Relaxed crystal structures

Rb2Ti4O9 (C2/m), relaxed in r2SCAN:
{"group": "C2/m", "cell": {"a": 19.095, "b": 3.794, "c": 12.07, "beta": 106.6}, "sites": [["Rb", "4i", 0.0205, 0, 0.331], ["Rb", "4i", 0.0839, 0, 0.0825], ["Ti", "4i", 0.2537, 0, 0.8342], ["Ti", "4i", 0.2952, 0, 0.6035], ["Ti", "4i", 0.3347, 0, 0.3756], ["Ti", "4i", 0.373, 0, 0.1394], ["O", "4i", 0.1544, 0, 0.8565], ["O", "4i", 0.1942, 0, 0.6414], ["O", "4i", 0.2305, 0, 0.4217], ["O", "4i", 0.2668, 0, 0.2001], ["O", "4i", 0.3145, 0, 0.9735], ["O", "4i", 0.3348, 0, 0.7565], ["O", "4i", 0.3727, 0, 0.5374], ["O", "4i", 0.4094, 0, 0.3172], ["O", "4i", 0.459, 0, 0.1215]]}

La2Bi4O9 (C2), relaxed in r2SCAN:
{"group": "C2", "cell": {"a": 18.259, "b": 4.041, "c": 6.92, "beta": 97.52}, "sites": [["La", "4c", 0.2437, 0, 0.751], ["Bi", "4c", 0.0774, 0.5328, 0.8745], ["Bi", "4c", 0.0857, 0.997, 0.347], ["O", "2a", 0, 0.9271, 0], ["O", "4c", 0.1024, 0.9452, 0.6813], ["O", "4c", 0.1066, 0.5106, 0.2102], ["O", "4c", 0.1959, 0.4992, 0.9106], ["O", "4c", 0.2016, 0.0071, 0.3874]]}

La2Bi4O9 (P21/c), relaxed in r2SCAN:
{"group": "P2_1/c", "cell": {"a": 11.786, "b": 5.809, "c": 15.855, "beta": 89.3}, "sites": [["La", "4e", 0.1024, 0.5224, 0.2488], ["La", "4e", 0.3767, 0.4889, 0.4163], ["Bi", "4e", 0.1141, 0.9687, 0.087], ["Bi", "4e", 0.179, 0.0266, 0.3999], ["Bi", "4e", 0.3782, 0.5344, 0.0679], ["Bi", "4e", 0.377, 1.0485, 0.2348], ["O", "4e", 0.0319, 0.2282, 0.1697], ["O", "4e", 0.0112, 0.2445, 0.3594], ["O", "4e", 0.2601, 0.2846, -0.0028], ["O", "4e", 0.2462, 0.3019, 0.3199], ["O", "4e", 0.4989, 0.2648, 0.0038], ["O", "4e", 0.5038, 0.2864, 0.3121], ["O", "4e", 0.7396, 0.2405, -0.0069], ["O", "4e", 0.661, 0.3608, 0.1572], ["O", "4e", 0.786, 0.3532, 0.3125]]}

Cs2Te4O9 (I-42d), relaxed in r2SCAN:
{"group": "I-42d", "cell": {"a": 10.8, "c": 20.615}, "sites": [["Cs", "8c", 0, 0, 0.2455], ["Cs", "8d", 0.2803, 0.25, 0.125], ["Te", "16e", 0.1108, 0.1341, 0.4283], ["Te", "16e", 0.1212, 0.1247, 0.9381], ["O", "8c", 0, 0, 0.398], ["O", "16e", 0.0039, 0.7015, 0.7661], ["O", "16e", 0.0544, 0.2147, 0.3482], ["O", "16e", 0.0658, 0.1714, 0.0207], ["O", "16e", 0.1739, 0.7144, 0.0527]]}

Cs2Te4O9 (I-42d), relaxed in LAK:
{"group": "I-42d", "cell": {"a": 10.851, "c": 21.04}, "sites": [["Cs", "8c", 0, 0, 0.2458], ["Cs", "8d", 0.2722, 0.25, 0.125], ["Te", "16e", 0.1065, 0.1365, 0.4268], ["Te", "16e", 0.123, 0.1247, 0.9391], ["O", "8c", 0, 0, 0.396], ["O", "16e", 0.0131, 0.7048, 0.7725], ["O", "16e", 0.0593, 0.2133, 0.3462], ["O", "16e", 0.0688, 0.1713, 0.0203], ["O", "16e", 0.1709, 0.7123, 0.0532]]}

Mg4Mo2O9 (C2/c), relaxed in r2SCAN:
{"group": "C2/c", "cell": {"a": 8.911, "b": 5.111, "c": 13.975, "beta": 90.63}, "sites": [["Mg", "8f", 0.1623, 0.0053, 0.4821], ["Mg", "8f", 0.1659, 0.0013, 0.6891], ["Mo", "8f", 0.0003, 0.4955, 0.6444], ["O", "4e", 0, 0.7911, 0.25], ["O", "8f", 0.0217, 0.1685, 0.0827], ["O", "8f", 0.1433, 0.3564, 0.249], ["O", "8f", 0.1644, 0.3186, 0.5859], ["O", "8f", 0.1673, 0.3616, 0.9144]]}

Mg4Mo2O9 (P-3c1), relaxed in r2SCAN:
{"group": "P-3c1", "cell": {"a": 5.169, "c": 13.55}, "sites": [["Mo", "4c", 0, 0, 0.3448], ["Mg", "4d", "1/3", "2/3", 0.0221], ["Mg", "4d", "1/3", "2/3", 0.3147], ["O", "6f", 0.3122, 0, 0.25], ["O", "12g", 0.3373, 0.3055, 0.087]]}

Ag2Ti4O9 (C2/m), relaxed in r2SCAN:
{"group": "C2/m", "cell": {"a": 17.558, "b": 3.721, "c": 12.132, "beta": 110.05}, "sites": [["Ag", "4i", 0.0187, 0, 0.38], ["Ag", "4i", 0.0599, 0, 0.1582], ["Ti", "4i", 0.2564, 0, 0.8363], ["Ti", "4i", 0.3017, 0, 0.6085], ["Ti", "4i", 0.3454, 0, 0.3818], ["Ti", "4i", 0.3854, 0, 0.1441], ["O", "4i", 0.144, 0, 0.8439], ["O", "4i", 0.1873, 0, 0.6333], ["O", "4i", 0.229, 0, 0.421], ["O", "4i", 0.2708, 0, 0.2058], ["O", "4i", 0.3189, 0, 0.9815], ["O", "4i", 0.3437, 0, 0.7662], ["O", "4i", 0.3881, 0, 0.5505], ["O", "4i", 0.4306, 0, 0.3348], ["O", "4i", 0.4813, 0, 0.136]]}

Na2Ti4O9 (C2/m), relaxed in r2SCAN:
{"group": "C2/m", "cell": {"a": 17.257, "b": 3.709, "c": 12.065, "beta": 107.21}, "sites": [["Na", "4i", 0.0201, 0, 0.3551], ["Na", "4i", 0.0794, 0, 0.1096], ["Ti", "4i", 0.2546, 0, 0.8347], ["Ti", "4i", 0.3012, 0, 0.6049], ["Ti", "4i", 0.3472, 0, 0.3776], ["Ti", "4i", 0.3896, 0, 0.1371], ["O", "4i", 0.1428, 0, 0.8541], ["O", "4i", 0.186, 0, 0.6381], ["O", "4i", 0.2293, 0, 0.4221], ["O", "4i", 0.2705, 0, 0.2033], ["O", "4i", 0.3244, 0, 0.9729], ["O", "4i", 0.3427, 0, 0.7588], ["O", "4i", 0.3886, 0, 0.5429], ["O", "4i", 0.4307, 0, 0.3218], ["O", "4i", 0.4843, 0, 0.1215]]}
